Relaxed structures: In0.3125Ga0.6875Sb/In0.6875Ga0.3125Sb on In0.25Al0.75Sb(001)

Each layer is strained to the substrate's lattice, and an alloy is one quasirandom cell.

Bulk In0.6875Ga0.3125Sb, strained in its (001) plane (5 Ga, 11 In and 16 Sb atoms), relaxed in r2SCAN+rVV10:
32
Lattice="8.8459 0 0 0 8.8459 0 0 0 13.0858" pbc="T T T"
In 4.437 4.44 0.74
In 8.83 4.444 0.738
Ga 4.444 8.822 0.735
In 8.834 8.823 0.741
Sb 2.322 0 2.334
Sb 2.211 4.421 2.406
Sb 6.634 4.43 2.433
Sb 6.532 8.833 2.362
In 2.254 2.201 4.09
In 6.593 2.2 4.096
In 2.256 6.643 4.084
In 6.595 6.643 4.09
Sb 0.002 2.199 5.747
Sb 8.839 6.647 5.721
Sb 4.436 6.544 5.842
Sb 4.422 2.31 5.869
In 8.826 4.439 7.437
In 4.442 8.836 7.434
In 8.82 8.831 7.434
Ga 4.443 4.445 7.454
Sb 2.309 4.513 9.022
Sb 6.537 4.425 9.104
Sb 2.209 8.755 9.08
Sb 6.629 0.004 9.162
In 2.242 2.218 10.633
Ga 6.593 2.216 10.637
Ga 2.247 6.63 10.629
Ga 6.603 6.635 10.632
Sb 0.003 6.621 12.077
Sb 8.749 2.223 12.159
Sb 4.424 6.715 12.185
Sb 4.509 2.122 12.268

A superlattice of the two layers (21 Ga, 27 In and 48 Sb atoms), relaxed in r2SCAN:
96
Lattice="8.8459 0 0 0 8.8459 0 0 0 38.3168" pbc="T T T"
In 0.036 4.433 0.776
In 0.045 8.831 0.84
In 4.383 8.838 0.846
Ga 4.386 4.44 0.856
Sb 6.565 4.505 2.352
Sb 2.278 4.417 2.48
Sb 6.639 8.756 2.454
Sb 2.212 0.008 2.588
Ga 2.227 2.236 4.033
In 6.631 2.233 3.984
Ga 2.225 6.612 4.012
Ga 6.623 6.606 3.954
Sb 4.45 6.627 5.482
Sb 8.821 6.616 5.464
Sb 0.08 2.221 5.58
Sb 4.353 2.212 5.594
Ga 4.432 4.453 7.008
Ga 8.838 4.454 7.007
Ga 4.431 8.81 7.012
Ga 8.838 8.808 7.013
Sb 2.213 4.516 8.445
Sb 6.621 0 8.537
Sb 6.634 4.423 8.505
Sb 2.223 8.745 8.478
In 2.225 2.227 10.04
Ga 6.614 2.235 10.029
Ga 2.23 6.609 10.016
Ga 6.62 6.613 10.017
Sb 4.413 6.549 11.526
Sb 0.013 6.616 11.456
Sb 8.746 2.227 11.578
Sb 4.517 2.313 11.644
In 0.004 4.467 13.234
Ga 4.429 4.473 13.182
In 0.006 8.802 13.172
In 4.427 8.814 13.162
Sb 2.33 4.431 14.821
Sb 6.524 4.542 14.791
Sb 6.635 8.734 14.829
Sb 2.222 0.004 14.858
Ga 2.261 2.214 16.332
In 6.605 2.216 16.349
Ga 2.25 6.643 16.335
Ga 6.596 6.638 16.394
Sb 0.015 6.626 17.789
Sb 0.111 2.223 17.851
Sb 4.406 6.718 17.906
Sb 4.33 2.122 17.967
In 0.035 4.441 19.51
In 4.392 4.435 19.518
In 0.029 8.831 19.52
Ga 4.389 8.829 19.515
Sb 6.527 0.016 21.074
Sb 6.638 4.404 21.141
Sb 2.211 4.44 21.222
Sb 2.317 8.826 21.152
In 6.592 2.201 22.838
In 6.593 6.642 22.774
In 2.254 2.2 22.859
In 2.257 6.645 22.895
Sb 8.84 2.198 24.487
Sb 8.806 6.648 24.454
Sb 4.43 2.313 24.61
Sb 4.472 6.543 24.578
Ga 4.452 4.447 26.183
In 8.818 4.44 26.158
In 4.45 8.836 26.158
In 8.809 8.829 26.161
Sb 2.306 4.515 27.727
Sb 6.54 4.424 27.822
Sb 2.208 8.753 27.786
Sb 6.627 0.005 27.882
In 2.238 2.218 29.332
Ga 6.594 2.217 29.337
Ga 2.245 6.63 29.327
Ga 6.604 6.634 29.334
Sb 0.001 6.621 30.768
Sb 8.743 2.224 30.851
Sb 4.426 6.711 30.869
Sb 4.513 2.124 30.951
In 4.45 4.439 32.502
In 8.814 4.446 32.506
Ga 4.452 8.821 32.485
In 8.823 8.823 32.505
Sb 2.325 0.011 34.053
Sb 2.212 4.405 34.134
Sb 6.524 8.818 34.125
Sb 6.629 4.444 34.212
In 2.261 2.193 35.814
In 6.584 2.192 35.837
In 2.26 6.646 35.76
In 6.582 6.649 35.886
Sb 0.044 6.664 37.43
Sb 0.009 2.178 37.451
Sb 4.411 2.305 37.597
Sb 4.37 6.547 37.578
